Relaxed surfaces of Y2Zr3Ge4 (Pnma)

Miller indices refer to the conventional cell with roughly a = 7.2 Å, b = 14.0 Å, c = 7.4 Å. A slab's termination, or an adsorbate's site, needn't be the most stable one. Unless it was free, the lattice is the bulk crystal's, which may come from another functional.

A (101) slab (32 Ge, 16 Y and 24 Zr atoms, net moment 14.2 μB), relaxed in r2SCAN:
72
Lattice="10.4061 0 0 0 13.9981 0 0 0 26.4873" pbc="T T F"
Ge 1.685 3.5 7.88
Y 3.522 1.384 9.012
Ge 5.515 3.5 8.996
Ge 8.16 3.5 8.958
Y 3.522 5.615 9.012
Zr 10.331 1.836 9.131
Zr 10.331 5.163 9.131
Y 8.7 8.165 9.134
Y 8.7 12.832 9.134
Ge 5.852 7.787 9.354
Ge 5.852 13.21 9.354
Ge 1.227 7.676 9.493
Ge 1.227 13.321 9.493
Zr 6.091 10.499 9.705
Zr 1.009 10.499 9.754
Ge 1.775 3.5 10.441
Zr 6.825 1.663 10.575
Zr 6.825 5.336 10.575
Zr 3.522 8.693 10.625
Zr 3.522 12.304 10.625
Ge 8.726 10.499 10.768
Ge 9.2 0.604 11.444
Ge 9.2 6.395 11.444
Zr 4.322 3.5 11.616
Zr 9.479 3.5 11.584
Ge 4.451 0.624 11.853
Ge 4.451 6.375 11.853
Zr 0.113 8.735 12.229
Zr 0.113 12.262 12.229
Y 6.949 8.396 12.289
Ge 2.222 10.499 12.319
Ge 4.948 10.499 12.313
Y 6.949 12.601 12.289
Y 1.668 1.319 12.362
Y 1.668 5.68 12.362
Ge 6.899 3.5 12.8
Ge 8.792 10.499 13.687
Y 3.617 8.318 14.125
Y 3.617 12.679 14.125
Y 8.742 1.397 14.199
Ge 0.337 3.5 14.174
Ge 3.063 3.5 14.169
Y 8.742 5.602 14.199
Zr 5.172 1.736 14.258
Zr 5.172 5.263 14.258
Ge 0.834 7.623 14.634
Ge 0.834 13.374 14.634
Zr 0.963 10.499 14.871
Zr 6.212 10.499 14.903
Ge 6.491 7.603 15.044
Ge 6.491 13.394 15.044
Ge 6.965 3.5 15.719
Zr 1.762 1.694 15.863
Zr 1.762 5.305 15.863
Zr 8.866 8.663 15.912
Zr 8.866 12.335 15.912
Ge 3.51 10.499 16.047
Zr 4.276 3.5 16.733
Zr 9.6 3.5 16.782
Ge 4.058 0.677 16.995
Ge 4.058 6.322 16.995
Ge 9.839 0.788 17.133
Ge 9.839 6.211 17.133
Y 6.991 1.166 17.353
Y 6.991 5.833 17.353
Zr 5.36 8.835 17.356
Zr 5.36 12.162 17.356
Y 1.763 8.383 17.476
Ge 7.531 10.499 17.529
Ge 10.176 10.499 17.492
Y 1.763 12.614 17.476
Ge 3.6 10.499 18.608

A (231) slab (64 Ge, 32 Y and 48 Zr atoms, net moment 29.3 μB), relaxed in r2SCAN:
144
Lattice="16.5309 0 0 -3.4299 17.1017 0 0 0 26.5527" pbc="T T F"
Zr 15.915 2.322 7.831
Ge 8.05 16.042 8.129
Zr 6.139 0.599 8.481
Zr 13.189 0.947 8.695
Ge 7.276 3.03 8.677
Ge 11.35 3.023 8.785
Ge 5.168 7.827 8.847
Ge 9.147 6.671 8.905
Ge 1.625 3.417 9.031
Ge 12.256 16.914 9.031
Y 2.099 0.538 9.117
Zr 4.468 3.111 9.051
Zr -0.55 5.339 9.08
Y 0.471 9.058 9.132
Ge 4.004 15.449 9.085
Ge 1.651 11.745 9.204
Ge 5.891 11.83 9.164
Y 10.289 14.438 9.164
Y 9.506 0.847 9.314
Ge 13.883 3.584 9.25
Y 12.031 5.974 9.261
Y 7.666 9.332 9.299
Zr 6.64 5.67 9.383
Zr 13.1 9.832 9.398
Zr -1.158 11.999 9.527
Zr 3.936 10.056 9.631
Ge 12.541 12.451 9.613
Y 1.088 14.729 9.604
Y 2.85 6.193 9.664
Ge 10.721 8.58 9.804
Zr 6.5 14.506 9.773
Ge 14.51 7.479 9.937
Ge 8.288 12.247 9.873
Zr 9.327 4.167 10.249
Zr -2.758 14.863 10.296
Ge 4.59 0.705 10.57
Zr 3.775 13.035 10.629
Ge 8.508 16.453 10.63
Zr 15.894 2.345 10.783
Zr 6.591 2.661 11.402
Ge 0.689 4.815 11.431
Ge 4.686 4.781 11.375
Ge -1.376 9.766 11.362
Ge 2.438 8.446 11.462
Y 10.309 10.94 11.472
Y 12.045 2.404 11.657
Zr 14.329 5.096 11.671
Zr 9.25 7.14 11.655
Ge 0.841 0.181 11.81
Ge -0.814 13.668 11.774
Ge 11.542 13.759 11.832
Zr 6.456 11.559 11.909
Y 3.646 16.36 11.866
Y 2.775 2.662 12.018
Ge 11.406 5.236 11.991
Y 5.381 7.794 11.954
Ge 9.062 1.788 12.078
Ge 7.252 5.303 12.096
Zr -0.02 7.405 12.051
Y 1.073 11.198 12.06
Zr 8.675 13.954 12.11
Zr 13.656 11.861 12.207
Y 10.994 16.61 12.177
Y 12.653 8.09 12.282
Ge 4.03 10.538 12.449
Ge 5.778 14.168 12.419
Ge 1.804 14.18 12.498
Zr -0.149 16.326 12.505
Ge 7.828 9.23 12.618
Zr 7.07 16.641 12.945
Zr 2.677 5.996 13.09
Ge 14.526 2.563 13.175
Ge 5.228 1.199 13.378
Zr -2.883 14.869 13.463
Zr 9.255 4.223 13.608
Ge 8.497 11.635 13.934
Zr -0.057 4.538 14.047
Ge 10.547 6.696 14.133
Ge 14.521 6.685 14.054
Ge 12.294 10.326 14.103
Zr 2.669 9.003 14.346
Y 3.672 12.774 14.271
Y 5.331 4.254 14.376
Zr 7.65 6.911 14.443
Y 0.449 1.101 14.535
Ge 10.692 1.975 14.475
Y -1.279 9.666 14.493
Zr -0.186 13.46 14.502
Ge 9.072 15.561 14.457
Zr 9.869 9.305 14.644
Y 10.944 13.071 14.598
Ge 4.919 15.628 14.561
Ge 2.383 3.581 14.743
Y 12.679 4.504 14.686
Ge 4.783 7.105 14.721
Ge 0.608 7.197 14.778
Y 7.71 1.359 14.895
Zr 7.075 13.725 14.897
Zr 1.996 15.768 14.882
Y 6.016 9.924 15.08
Ge 13.887 12.419 15.091
Ge -0.895 16.05 15.122
Zr 13.164 1.101 15.151
Ge 1.17 11.099 15.191
Ge 11.639 16.083 15.178
Zr 3.86 1.417 15.77
Ge 7.817 4.412 15.923
Zr 12.55 7.83 15.924
Ge 15.164 3.058 15.983
Zr 2.552 6.002 16.257
Zr 6.998 16.697 16.303
Ge 1.815 13.385 16.616
Ge 8.037 8.618 16.68
Ge 5.603 12.284 16.749
Zr 9.824 6.358 16.78
Y 15.237 6.136 16.948
Ge 3.784 8.414 16.94
Zr 12.389 10.809 16.921
Y 13.475 14.671 16.889
Zr 0.952 8.865 17.025
Y 10.248 2.916 17.239
Zr 3.225 11.032 17.155
Zr 9.684 15.195 17.17
Ge 5.871 0.178 17.303
Ge 14.674 9.12 17.348
Y 8.659 11.532 17.253
Y 4.294 14.89 17.292
Y 1.125 3.224 17.436
Y 6.035 6.427 17.388
Ge 10.433 9.035 17.388
Y -0.678 11.806 17.421
Ge 1.599 0.345 17.522
Zr 15.287 0.652 17.501
Ge 4.069 3.951 17.521
Ge 12.321 5.415 17.468
Zr 0.344 15.525 17.472
Ge 7.178 14.194 17.648
Ge 11.157 13.037 17.706
Ge 8.405 0.74 17.768
Ge 12.479 0.733 17.876
Zr 6.565 2.816 17.858
Zr 13.616 3.164 18.072
Ge 8.275 4.822 18.424
Zr 3.839 1.44 18.722

A (132) slab (64 Ge, 32 Y and 48 Zr atoms, net moment 28.8 μB), relaxed in r2SCAN:
144
Lattice="16.3756 0 0 3.1502 17.1554 0 0 0 25.999" pbc="T T F"
Ge 17.323 15.762 7.879
Zr 9.201 2.338 7.952
Zr 10.015 12.671 8.188
Ge 4.607 5.549 8.433
Ge 11.388 10.429 8.509
Ge 15.481 10.494 8.488
Ge 13.659 6.62 8.617
Zr 6.207 12.434 8.569
Y 17.364 12.903 8.619
Y 15.729 4.355 8.674
Zr 3.549 8.028 8.746
Ge 5.678 15.129 8.733
Ge 0.655 1.679 8.815
Zr 8.515 10.225 8.814
Ge 4.755 1.433 8.908
Zr 6.409 3.649 8.914
Ge 9.14 4.832 8.948
Y 10.78 7.528 8.894
Zr 14.2 1.266 9.041
Ge 5.717 9.767 8.957
Ge 17.931 9.908 9.047
Y 12.441 16.192 8.976
Ge 11.356 1.204 9.229
Zr 2.879 3.357 9.227
Zr 16.125 7.764 9.165
Y 13.533 12.489 9.192
Y 11.999 4.052 9.257
Y 6.97 7.061 9.394
Y 8.536 15.59 9.386
Zr 3.127 16.148 9.356
Ge 7.258 1.008 9.498
Ge 3.759 13.453 9.455
Ge 1.778 5.956 9.578
Zr 13.499 9.214 9.999
Zr 15.697 15.795 9.956
Zr 2.68 0.297 10.308
Ge 8.195 12.62 10.319
Ge 11.048 14.049 10.287
Zr 3.637 10.966 10.484
Ge 14.388 3.535 11.034
Ge 8.852 8.523 11.081
Y 9.193 2.464 11.2
Ge 4.869 8.411 11.223
Zr 16.238 10.671 11.197
Ge 15.686 13.413 11.236
Zr 13.412 6.189 11.346
Y 10.709 10.996 11.33
Ge 7.004 4.741 11.394
Zr 2.017 8.24 11.417
Y 4.198 5.578 11.523
Ge 17.751 16.825 11.484
Zr 16.396 1.811 11.552
Y 5.828 14.145 11.578
Ge 13.635 16.839 11.602
Zr 9.65 5.852 11.698
Ge 11.464 8.048 11.779
Ge 15.521 8.054 11.78
Zr 12.6 1.501 11.931
Y 5.468 2.036 11.853
Ge 2.679 2.904 11.882
Y 6.928 10.543 11.867
Zr 10.808 16.524 11.885
Ge 13.521 11.403 11.995
Y 18.469 13.826 12.007
Y 16.839 5.198 12.098
Zr 13.039 14.201 12.145
Ge 7.943 16.365 12.094
Ge 3.95 16.302 12.191
Ge 11.623 4.103 12.298
Zr 9.223 13.818 12.598
Zr 6.946 7.247 12.83
Ge 18.339 10.808 12.917
Ge 4.337 12.081 13.082
Zr 15.73 15.642 13.169
Zr 13.453 9.071 13.401
Ge 7.903 1.631 13.701
Ge 2.35 6.587 13.808
Y 2.687 0.535 13.901
Ge 14.733 6.524 13.905
Zr 9.637 8.688 13.854
Y 4.207 9.063 13.992
Ge 9.155 11.486 14.004
Ge 16.847 2.83 14.117
Y 14.057 3.698 14.146
Zr 6.926 4.233 14.068
Zr 11.868 6.365 14.114
Y 15.748 12.346 14.132
Ge 7.155 14.835 14.219
Ge 11.212 14.841 14.22
Zr 13.026 17.037 14.301
Zr 3.13 3.923 14.447
Ge 9.041 6.05 14.397
Y 16.848 8.744 14.421
Y 15.328 0.155 14.476
Ge 4.925 6.064 14.515
Ge 12.522 0.993 14.605
Zr 4.283 14.649 14.582
Y 11.967 11.893 14.669
Zr 9.265 16.7 14.653
Y 10.333 3.269 14.799
Ge 6.99 9.476 14.763
Zr 6.439 12.218 14.802
Ge 17.808 14.478 14.776
Ge 13.824 14.366 14.918
Ge 5.138 2.199 14.965
Zr 2.663 11.923 15.515
Zr 16.846 5.437 15.691
Ge 11.628 8.84 15.712
Ge 14.481 10.269 15.68
Zr 6.979 7.094 16.043
Zr 9.177 13.676 16
Ge 4.523 16.933 16.421
Ge 12.268 4.725 16.501
Ge 2.541 9.436 16.544
Zr 3.173 6.741 16.643
Y 14.14 7.299 16.613
Y 15.707 15.828 16.605
Y 7.527 1.682 16.742
Zr 16.647 2.376 16.772
Ge 8.17 4.53 16.77
Y 9.144 10.4 16.807
Zr 6.551 15.125 16.834
Zr 5.326 4.467 16.958
Y 10.235 6.697 17.023
Ge 4.745 12.981 16.952
Ge 16.959 13.122 17.042
Ge 10.386 0.902 17.051
Zr 13.117 2.085 17.085
Ge 14.771 4.301 17.091
Y 11.896 15.361 17.105
Ge 2.495 4.054 17.184
Zr 14.161 12.664 17.185
Y 3.797 1.379 17.325
Ge 16.998 7.76 17.266
Zr 2.751 14.861 17.253
Y 5.312 9.986 17.38
Zr 16.469 10.455 17.43
Ge 9.017 16.269 17.382
Ge 7.195 12.395 17.511
Ge 11.288 12.46 17.49
Ge 14.919 0.185 17.566
Zr 12.661 10.218 17.811
Zr 10.325 3.396 18.047
Ge 5.353 7.127 18.12

A (231) slab (64 Ge, 32 Y and 48 Zr atoms, net moment 31.8 μB), relaxed in r2SCAN:
144
Lattice="16.5309 0 0 -3.4299 17.1017 0 0 0 26.5527" pbc="T T F"
Zr 15.832 2.272 7.825
Ge -1.192 14.683 8.147
Zr 6.155 0.609 8.461
Ge 7.276 3.027 8.678
Ge 11.305 2.978 8.739
Zr 13.19 0.962 8.809
Ge 5.165 7.826 8.833
Ge 9.149 6.676 8.876
Y 2.077 0.448 8.989
Zr 4.46 3.094 9.038
Ge 1.6 3.389 8.961
Zr -0.548 5.333 9.058
Y 0.486 9.077 9.125
Ge 4.103 15.486 9.067
Ge 12.183 16.894 9.066
Y 12.023 5.961 9.238
Ge 1.693 11.724 9.223
Ge 5.905 11.854 9.163
Y 10.343 14.446 9.242
Ge 13.863 3.586 9.259
Y 7.662 9.335 9.286
Zr -1.151 12.191 9.32
Y 9.44 0.874 9.407
Zr 6.64 5.669 9.374
Zr 13.101 9.846 9.403
Y 2.846 6.171 9.637
Zr 3.958 10.061 9.642
Y 1.166 14.701 9.638
Ge 12.509 12.421 9.697
Ge 10.722 8.586 9.788
Ge 8.305 12.295 9.821
Ge 14.512 7.489 9.899
Zr 6.5 14.51 9.921
Zr 9.318 4.165 10.267
Zr -2.775 14.87 10.285
Ge 4.569 0.678 10.532
Ge 8.455 16.403 10.521
Zr 3.803 13.03 10.65
Zr 15.879 2.329 10.777
Ge -1.379 9.786 11.34
Zr 6.571 2.645 11.392
Ge 0.679 4.81 11.412
Ge 4.68 4.774 11.367
Ge 2.443 8.433 11.443
Y 10.303 10.944 11.488
Y 12.045 2.405 11.646
Zr 9.235 7.127 11.622
Zr 14.32 5.095 11.658
Ge 0.859 0.196 11.82
Ge -0.812 13.646 11.797
Y 5.386 7.787 11.922
Zr 6.478 11.552 11.896
Ge 11.55 13.762 11.876
Y 3.652 16.348 11.88
Y 2.764 2.649 11.994
Ge 11.405 5.231 11.968
Zr -0.012 7.418 12.022
Ge 9.053 1.801 12.104
Ge 7.249 5.292 12.089
Y 1.065 11.203 12.052
Zr 8.68 13.945 12.138
Zr 13.672 11.858 12.241
Y 10.961 16.624 12.189
Y 12.643 8.094 12.257
Ge 4.047 10.551 12.464
Ge 5.771 14.147 12.473
Ge 1.814 14.158 12.536
Zr -0.138 16.316 12.528
Ge 7.828 9.225 12.605
Zr 7.074 16.628 12.927
Zr 2.662 5.988 13.07
Ge 14.523 2.576 13.173
Ge 5.232 1.187 13.38
Zr -2.868 14.876 13.482
Zr 9.251 4.237 13.626
Ge 8.496 11.639 13.947
Zr -0.068 4.549 14.024
Ge 14.511 6.706 14.017
Ge 10.553 6.718 14.079
Ge 12.278 10.314 14.089
Zr 2.653 9.007 14.312
Y 3.682 12.771 14.295
Ge 10.701 1.961 14.449
Y 5.364 4.241 14.364
Zr 7.645 6.919 14.414
Y -1.271 9.662 14.501
Zr -0.194 13.447 14.531
Ge 9.076 15.573 14.464
Y 0.46 1.114 14.559
Y 10.939 13.078 14.63
Ge 4.919 15.634 14.585
Ge 2.365 3.566 14.732
Y 12.673 4.516 14.673
Ge 4.775 7.102 14.677
Zr 9.847 9.313 14.657
Ge 0.606 7.218 14.756
Y 7.71 1.358 14.906
Zr 7.09 13.737 14.93
Zr 2.004 15.77 14.894
Y 6.021 9.921 15.064
Ge 13.882 12.431 15.11
Ge -0.886 16.055 15.141
Zr 13.183 1.118 15.161
Ge 1.173 11.079 15.213
Ge 11.645 16.091 15.185
Zr 3.876 1.434 15.775
Zr 12.521 7.834 15.902
Ge 15.186 3.085 16.021
Ge 7.87 4.461 16.031
Zr 2.569 5.994 16.267
Zr 7.007 16.699 16.286
Zr 9.824 6.355 16.632
Ge 8.02 8.569 16.731
Ge 1.813 13.376 16.654
Ge 5.602 12.278 16.765
Y 15.159 6.163 16.914
Ge 3.815 8.443 16.855
Zr 12.367 10.803 16.911
Y 13.479 14.694 16.916
Y 10.314 2.889 17.146
Zr 3.223 11.018 17.15
Zr 0.945 8.674 17.233
Zr 9.685 15.196 17.179
Ge 5.891 0.177 17.294
Y 5.981 6.419 17.31
Ge 14.632 9.14 17.329
Y 8.662 11.53 17.266
Y 4.302 14.904 17.315
Ge 10.419 9.011 17.39
Y -0.693 11.787 17.428
Zr 15.294 0.669 17.514
Ge 4.142 3.971 17.487
Ge 12.222 5.379 17.486
Zr 0.342 15.531 17.495
Ge 1.624 0.373 17.592
Y 1.146 3.315 17.564
Zr 6.565 2.801 17.744
Ge 11.16 13.038 17.72
Ge 7.176 14.189 17.677
Ge 8.449 0.785 17.813
Ge 12.479 0.736 17.875
Zr 13.6 3.154 18.092
Ge 0.986 6.182 18.405
Zr 3.923 1.491 18.727

A (120) slab (48 Ge, 24 Y and 36 Zr atoms, net moment 19.3 μB), relaxed in r2SCAN:
108
Lattice="7.4159 0 0 0 20.2265 0 0 0 29.9617" pbc="T T F"
Ge 6.445 15.239 7.606
Zr 6.162 12.484 8.036
Zr 5.126 17.508 8.017
Ge 7.003 19.369 8.065
Zr 3.784 14.666 8.331
Ge 4.911 4.39 8.443
Y 5.052 1.271 8.471
Y 2.413 11.379 8.57
Ge 7.199 10.078 8.72
Ge 3.349 8.321 8.842
Y 6.005 7.023 8.946
Ge 1.021 14.02 8.873
Y 1.279 17.114 8.886
Zr 0.064 3.753 9.047
Zr 2.6 5.745 9.373
Zr 1.261 0.669 9.47
Ge 2.795 2.988 9.542
Ge 3.461 19.249 9.5
Ge 4.617 12.758 10.196
Zr 5.016 9.959 10.374
Zr 6.176 15.066 10.396
Ge 3.965 16.66 10.438
Zr 7.413 12.102 10.829
Ge 6.441 1.824 10.898
Ge 0.34 5.839 10.949
Y 1.281 8.816 10.943
Y 6.119 18.935 10.973
Ge 3.983 7.376 11.218
Y 5.049 4.323 11.459
Ge 2.689 11.348 11.52
Y 2.373 14.447 11.494
Zr 3.681 1.105 11.569
Zr 1.293 3.266 11.91
Ge 0.295 16.729 11.993
Zr 2.423 18.412 12.02
Ge 0.926 0.469 12.247
Ge 6.502 10.088 12.675
Zr 6.189 7.265 12.874
Zr 4.972 12.367 12.956
Ge 7.136 14.025 12.968
Zr 3.746 9.414 13.317
Y 2.391 6.176 13.411
Y 5.018 16.349 13.45
Ge 4.71 19.437 13.464
Ge 3.422 3.191 13.6
Ge 7.143 4.687 13.784
Y 6.11 1.713 13.987
Ge 1.017 8.692 13.988
Y 1.307 11.791 14.028
Zr 0.025 18.739 14.149
Zr 2.444 0.633 14.536
Ge 3.429 14.132 14.484
Zr 1.273 15.782 14.532
Ge 2.778 18.072 14.803
Ge 4.638 7.424 15.158
Zr 4.972 4.637 15.425
Zr 6.143 9.714 15.43
Ge 3.987 11.364 15.477
Zr 7.391 6.757 15.813
Y 6.108 13.705 15.934
Y 1.306 3.556 15.975
Ge 6.398 16.804 15.973
Ge 0.273 0.583 16.178
Ge 3.994 2.079 16.362
Ge 2.705 6.059 16.498
Y 2.398 9.147 16.512
Zr 3.67 16.082 16.644
Y 5.025 19.32 16.551
Ge 0.28 11.471 16.994
Zr 2.443 13.129 17.006
Zr 1.227 18.231 17.088
Ge 0.914 15.408 17.286
Ge 6.489 4.801 17.715
Zr 4.993 7.083 17.942
Ge 7.121 8.767 17.968
Zr 6.122 2.004 18.051
Zr 3.735 4.165 18.392
Ge 4.727 14.148 18.441
Y 2.367 0.946 18.503
Y 5.042 11.049 18.468
Ge 3.432 18.12 18.743
Y 1.297 6.561 18.988
Y 6.135 16.68 19.019
Ge 7.075 19.656 19.013
Ge 0.975 3.446 19.064
Zr 0.003 13.394 19.133
Ge 3.451 8.836 19.523
Zr 1.24 10.43 19.566
Zr 2.4 15.537 19.588
Ge 2.799 12.738 19.766
Ge 4.62 2.281 20.419
Zr 6.155 4.6 20.491
Ge 3.955 6.247 20.462
Zr 4.816 19.751 20.588
Zr 7.352 1.517 20.915
Y 1.411 18.473 21.015
Y 6.137 8.382 21.076
Ge 6.395 11.476 21.089
Ge 4.067 17.175 21.12
Ge 0.217 15.418 21.241
Y 5.003 14.117 21.392
Ge 2.505 0.879 21.519
Y 2.364 3.999 21.49
Zr 3.632 10.83 21.631
Ge 0.413 6.127 21.897
Zr 2.289 7.988 21.945
Zr 1.254 13.012 21.926
Ge 0.971 10.257 22.355

A (131) slab (48 Ge, 24 Y and 36 Zr atoms, net moment 22.7 μB), relaxed in r2SCAN:
108
Lattice="10.4061 0 0 4.9574 20.965 0 0 0 26.935" pbc="T T F"
Ge 8.525 3.083 7.558
Zr 8.633 0.389 7.93
Zr 10.074 5.146 8.289
Zr 0.712 2.176 8.539
Y 6.792 5.467 8.523
Zr 6.08 2.085 8.616
Y 6.568 19.808 8.857
Ge 3.39 1.285 9.03
Ge 9.098 7.514 9.108
Zr 10.181 19.981 9.083
Ge 4.433 7.24 9.335
Zr 6.718 8.792 9.594
Y 3.461 4.215 9.666
Ge 7.984 11.348 9.723
Ge 5.511 11.377 9.814
Ge 10.742 17.441 9.801
Y 13.555 18.412 9.925
Ge 5.854 17.174 10.025
Y 6.719 14.159 10.082
Ge 3.907 15.471 10.094
Ge 7.298 0.214 10.329
Ge 10.048 0.249 10.332
Zr 8.628 2.734 10.403
Y 11.967 7.441 10.359
Ge 9.502 15.092 10.42
Ge 11.092 4.28 10.525
Ge 11.964 10.478 10.641
Ge 6.234 3.944 10.84
Zr 10.057 12.516 10.969
Zr 8.341 17.429 11.2
Ge 8.368 20.192 11.2
Zr 9.412 9.44 11.272
Zr 4.146 9.458 11.263
Y 3.444 12.803 11.261
Zr 5.164 1.384 11.558
Y 8.643 5.988 11.62
Y 1.656 1.7 11.833
Zr 5.019 6.298 11.854
Zr 10.98 19.271 12.039
Y 11.85 15.911 12.106
Zr 5.81 19.263 12.09
Ge 6.837 8.474 12.267
Zr 6.848 11.239 12.299
Zr 5 16.135 12.508
Ge 3.993 3.682 12.646
Ge 9.632 3.417 12.927
Ge 13.602 18.424 12.856
Zr 1.662 5.021 13.022
Y 8.695 0.367 13.096
Ge 2.944 7.537 13.129
Ge 10.634 7.533 13.141
Ge 5.764 13.645 13.224
Ge 11.286 13.325 13.376
Y 8.504 14.561 13.363
Y 11.981 10.276 13.572
Ge 9.198 11.513 13.559
Ge 4.315 11.193 13.711
Y 6.832 3.505 13.839
Ge 7.134 17.301 13.806
Ge 9.851 17.305 13.794
Zr 8.416 19.817 13.913
Ge 5.895 0.456 14.008
Ge 6.883 6.414 14.079
Ge 1.129 0.191 14.289
Zr 5.078 8.703 14.427
Zr 3.23 13.599 14.636
Ge 13.647 16.363 14.668
Zr 4.268 5.575 14.845
Y 8.635 8.927 14.829
Zr 9.505 5.567 14.896
Y 3.465 2.173 15.102
Zr 5.06 18.539 15.081
Y 11.841 18.85 15.315
Zr 10.363 2.489 15.377
Ge 1.71 4.646 15.735
Zr 12.144 7.409 15.735
Y 6.635 12.034 15.674
Zr 5.933 15.379 15.672
Zr 11.073 15.398 15.663
Zr 10.427 12.322 15.966
Ge 14.251 20.894 16.095
Ge 8.521 14.36 16.294
Ge 9.393 20.558 16.41
Zr 6.899 1.139 16.532
Ge 10.983 9.746 16.515
Ge 5.479 3.624 16.603
Ge 8.229 3.659 16.606
Y 8.518 17.397 16.576
Ge 6.172 9.367 16.841
Ge 4.225 7.664 16.91
Y 3.359 10.679 16.853
Y 6.93 6.425 17.01
Ge 9.743 7.397 17.134
Ge 4.568 13.461 17.121
Ge 12.5 13.489 17.212
Zr 13.767 16.046 17.341
Y 6.617 20.623 17.269
Ge 5.645 17.597 17.6
Ge 11.387 17.324 17.827
Ge 1.731 2.588 17.905
Zr 10.304 4.857 17.852
Y 3.511 5.03 18.078
Zr 9.447 1.788 18.319
Zr 4.41 1.697 18.396
Y 13.692 19.371 18.412
Zr 10.411 19.692 18.646
Zr 6.895 3.484 19.005
Ge 7.002 0.79 19.377

A (121) slab (48 Ge, 24 Y and 36 Zr atoms, net moment 24.8 μB), relaxed in r2SCAN with the first 39 atoms held:
108
Lattice="10.4061 0 0 -0.1638 17.4415 0 0 0 27.7816" pbc="T T F"
Zr 5.236 0.706 11.825
Ge 9.088 10.895 11.781
Ge 3.304 15.951 11.83
Y 1.652 1.028 12.029
Y 1.513 9.714 12.076
Ge 4.291 10.657 12.102
Ge 0.164 6.926 12.24
Ge 2.884 6.927 12.239
Ge 3.967 3.117 12.482
Zr 3.359 13.273 12.483
Zr 1.599 4.447 12.625
Ge 9.575 2.879 12.802
Zr 0.756 15.169 12.882
Zr 5.924 15.19 12.854
Zr 5.006 8.326 13.306
Ge 6.816 6.075 13.385
Y 8.565 17.369 13.51
Y 8.59 8.614 13.556
Y 6.798 3.176 13.698
Y 6.773 11.931 13.651
Ge 8.547 14.47 13.822
Zr -0.049 12.219 13.901
Zr 4.201 5.376 14.325
Ge 5.952 0.224 14.405
Zr 9.44 5.355 14.353
Zr 3.359 16.098 14.582
Zr 1.599 7.272 14.724
Ge 0.991 17.428 14.725
Ge 2.073 13.618 14.968
Ge 4.794 13.619 14.967
Ge 0.667 9.888 15.106
Y 3.444 10.831 15.131
Y 3.469 2.075 15.178
Zr 10.291 2.398 15.382
Ge 1.654 4.594 15.377
Ge 6.276 9.65 15.426
Ge 3.967 7.792 15.956
Ge 8.589 12.848 16.005
Zr -0.049 15.044 16.001
Ge 8.549 1.547 7.571
Zr 10.111 3.707 7.851
Y 6.778 4.083 8.038
Y 6.813 12.73 8.02
Ge 7.927 10.005 8.099
Ge 5.425 10.06 8.138
Ge 9.473 13.857 8.081
Ge 9.049 6.15 8.253
Zr 8.466 16.327 8.382
Ge 4.371 5.927 8.548
Zr 6.655 7.492 8.509
Zr 0.747 0.921 8.685
Zr 6.081 0.811 8.764
Zr 10.029 11.407 9.115
Ge 1.522 9.333 9.179
Ge 3.406 0.117 9.397
Y 3.465 3.075 9.446
Y 3.348 11.699 9.413
Y 1.514 6.313 9.526
Y 1.418 15.039 9.51
Zr 5.062 15.342 9.713
Zr 4.088 8.47 10.016
Zr 9.352 8.459 9.997
Ge 0.68 3.324 10.245
Zr 8.647 1.749 10.423
Ge 6.28 3.061 10.625
Zr 6.74 10.38 10.631
Ge 7.163 16.722 10.794
Ge 9.911 16.754 10.792
Ge 5.774 13.006 10.9
Y 8.585 5.168 11.026
Y 8.552 13.938 10.999
Zr 4.989 5.501 11.206
Ge 6.766 7.695 11.199
Ge 0.98 12.743 11.234
Y 6.817 6.624 16.214
Ge 9.57 7.574 16.246
Y 6.773 15.386 16.181
Ge 8.166 3.81 16.417
Ge 5.439 3.826 16.472
Ge 9.238 0.056 16.6
Zr 8.61 10.157 16.593
Zr 6.88 1.359 16.783
Ge 4.268 17.217 16.963
Zr 0.861 12.082 17.199
Zr 5.992 12.093 17.207
Zr 10.294 5.245 17.408
Ge 1.721 2.934 17.648
Y 3.435 14.241 17.677
Y 1.646 0.026 17.751
Y 3.456 5.558 17.807
Y 1.526 8.802 17.885
Ge 3.423 11.22 18.028
Zr 5.327 9.154 18.093
Zr 4.358 2.179 18.526
Zr 9.473 2.342 18.56
Zr 8.691 13.074 18.695
Ge 0.576 14.624 18.657
Zr 7.018 4.323 18.931
Ge 6.301 14.419 18.949
Ge 5.84 6.726 19.103
Ge 9.901 10.54 19.056
Ge 7.411 10.566 19.11
Y 8.566 16.487 19.184
Y 8.59 7.797 19.372
Zr 5.212 16.851 19.372
Ge 6.952 1.568 19.608
Ge 0.879 6.543 19.586
Ge 9.4 4.986 19.98
